Relaxed structures: P4/nmm LaSF(001) on I-42d MgGeAs2(100)

4 cells of LaSF(001) on 1 of MgGeAs2(100), with [110] along [010]; the film is strained by +4.1% and −3.1% in the plane and −0.3% along its normal. The learned potential PET-MAD placed the film on the substrate, for up to three pairs of terminations. DFT then relaxed up to 6 Å on each side of the interface, with the rest of the substrate held and the rest of the film rigid, and the same atoms of each slab alone.

The strained slab of P4/nmm LaSF(001) alone (24 F, 24 La and 24 S atoms), relaxed in r2SCAN+rVV10:
72
Lattice="5.9442 0 0 0 11.0707 0 0 0 32" pbc="T T F"
S 1.491 1.372 6.603
S 4.463 4.14 6.603
S 1.491 6.907 6.603
S 4.463 9.675 6.603
La 4.464 1.372 7.506
La 1.492 4.139 7.506
La 4.464 6.907 7.506
La 1.492 9.675 7.506
F 0.006 2.755 9.088
F 2.978 2.757 9.088
F 0.006 5.524 9.088
F 2.978 5.522 9.088
F 0.006 8.29 9.088
F 2.978 8.292 9.088
F 0.006 11.06 9.088
F 2.978 11.058 9.088
La 1.492 1.372 10.665
La 4.465 4.139 10.665
La 1.492 6.907 10.665
La 4.465 9.675 10.665
S 4.464 1.372 11.496
S 1.492 4.139 11.496
S 4.464 6.907 11.496
S 1.492 9.675 11.496
S 1.493 1.371 13.594
S 4.465 4.139 13.594
S 1.493 6.907 13.594
S 4.465 9.675 13.594
La 4.463 1.37 14.42
La 1.491 4.138 14.42
La 4.463 6.906 14.42
La 1.491 9.673 14.42
F 0.005 2.755 16
F 2.976 2.756 15.999
F 0.004 5.523 15.999
F 2.977 5.523 16
F 0.005 8.29 16
F 2.976 8.291 15.999
F 0.004 11.059 15.999
F 2.977 11.058 16
La 1.492 1.372 17.579
La 4.464 4.14 17.579
La 1.492 6.907 17.579
La 4.464 9.675 17.579
S 4.464 1.372 18.405
S 1.492 4.139 18.405
S 4.464 6.907 18.405
S 1.492 9.675 18.405
S 1.493 1.371 20.503
S 4.465 4.139 20.503
S 1.493 6.907 20.503
S 4.465 9.675 20.503
La 4.462 1.369 21.328
La 1.49 4.137 21.328
La 4.462 6.905 21.328
La 1.49 9.672 21.328
F 0.01 2.755 22.922
F 2.977 2.753 22.923
F 0.005 5.521 22.923
F 2.982 5.523 22.922
F 0.01 8.29 22.922
F 2.977 8.288 22.923
F 0.005 11.056 22.923
F 2.982 11.058 22.922
La 1.495 1.373 24.524
La 4.467 4.14 24.524
La 1.495 6.908 24.524
La 4.467 9.676 24.524
S 4.464 1.376 25.426
S 1.492 4.143 25.426
S 4.464 6.911 25.426
S 1.492 9.679 25.426

The interface (32 As, 24 F, 16 Ge, 24 La, 16 Mg and 24 S atoms), relaxed in r2SCAN+rVV10:
136
Lattice="5.9442 0 0 0 11.0707 0 0 0 57.6" pbc="T T F"
As 1.132 0.445 6.759
As 5.215 9.897 6.971
Ge 0.494 8.209 8.347
Ge 3.019 10.814 8.342
Mg 0.389 2.212 8.521
Mg 2.403 6.348 8.733
As 4.199 1.449 9.678
As 4.728 6.975 9.673
As 1.48 4.18 9.884
As 1.678 9.609 9.964
Mg 5.89 0.035 11.254
Ge 2.978 2.789 11.278
Ge 5.895 5.535 11.258
Mg 3.146 8.166 11.405
As 4.458 4.152 12.629
As 1.633 1.384 12.776
As 1.339 6.919 12.776
As 4.458 9.687 12.922
Ge 2.972 0 14.262
Mg 0 2.768 14.262
Mg 2.972 5.535 14.262
Ge 0 8.303 14.262
As 1.486 9.687 15.601
As 4.311 1.384 15.748
As 4.605 6.919 15.748
As 1.486 4.152 15.895
Mg 0 0 17.234
Ge 2.972 2.768 17.234
Ge 0 5.535 17.234
Mg 2.972 8.303 17.234
As 4.458 4.152 18.573
As 1.633 1.384 18.72
As 1.339 6.919 18.72
As 4.458 9.687 18.867
Ge 2.972 0 20.206
Mg 0 2.768 20.206
Mg 2.972 5.535 20.206
Ge 0 8.303 20.206
As 1.486 9.687 21.545
As 4.311 1.384 21.692
As 4.605 6.919 21.692
As 1.486 4.152 21.839
Mg 0 0 23.178
Ge 2.972 2.768 23.178
Ge 0 5.535 23.178
Mg 2.972 8.303 23.178
As 4.458 4.152 24.517
As 1.633 1.384 24.664
As 1.339 6.919 24.664
As 4.458 9.687 24.811
Mg 5.679 2.495 26
Mg 3.027 5.611 26.206
Ge 0.029 8.367 26.173
Ge 2.964 11.027 26.168
As 1.352 3.922 27.269
As 1.409 9.819 27.604
As 4.188 1.316 27.731
As 4.659 7.106 27.749
Ge 0.011 5.276 28.739
Ge 2.428 2.49 28.958
Mg 0.244 0.658 29.265
Mg 2.816 8.347 29.271
As 3.86 4.306 30
As 2.022 6.004 30.042
S 5.27 0.859 31.687
S 2.302 9.28 31.695
S 5.114 6.587 32.111
S 1.974 3.621 32.407
La 2.096 0.92 32.874
La 5.028 3.734 32.864
La 5.08 9.228 32.925
La 2.088 6.475 32.972
F 3.681 2.221 34.437
F 0.666 10.595 34.383
F 3.613 10.63 34.39
F 0.516 2.189 34.512
F 0.544 5.125 34.544
F 3.62 5.099 34.51
F 0.675 7.949 34.472
F 3.565 7.937 34.486
La 2.079 3.686 35.98
La 5.072 0.937 36.092
La 5.067 6.47 36.069
La 2.111 9.242 36.095
S 2.102 0.933 36.882
S 5.074 3.701 36.882
S 2.102 6.468 36.882
S 5.074 9.236 36.882
S 5.075 0.933 38.98
S 2.103 3.7 38.98
S 5.075 6.468 38.98
S 2.103 9.236 38.98
La 2.101 0.931 39.806
La 5.074 3.699 39.806
La 2.101 6.467 39.806
La 5.074 9.234 39.806
F 0.615 2.317 41.385
F 3.587 2.316 41.386
F 0.615 5.084 41.386
F 3.587 5.084 41.385
F 0.615 7.852 41.385
F 3.587 7.852 41.386
F 0.615 10.619 41.386
F 3.587 10.62 41.385
La 5.074 0.933 42.965
La 2.102 3.701 42.965
La 5.074 6.468 42.965
La 2.102 9.236 42.965
S 2.102 0.933 43.791
S 5.074 3.701 43.791
S 2.102 6.468 43.791
S 5.074 9.236 43.791
S 5.075 0.933 45.889
S 2.103 3.7 45.889
S 5.075 6.468 45.889
S 2.103 9.236 45.889
La 2.1 0.931 46.714
La 5.072 3.698 46.714
La 2.1 6.466 46.714
La 5.072 9.233 46.714
F 0.615 2.314 48.31
F 3.592 2.316 48.309
F 0.62 5.084 48.309
F 3.587 5.082 48.31
F 0.615 7.85 48.31
F 3.592 7.851 48.309
F 0.62 10.619 48.309
F 3.587 10.617 48.31
La 5.078 0.934 49.91
La 2.106 3.701 49.91
La 5.078 6.469 49.91
La 2.106 9.237 49.91
S 2.102 0.937 50.813
S 5.074 3.704 50.813
S 2.102 6.472 50.813
S 5.074 9.24 50.813
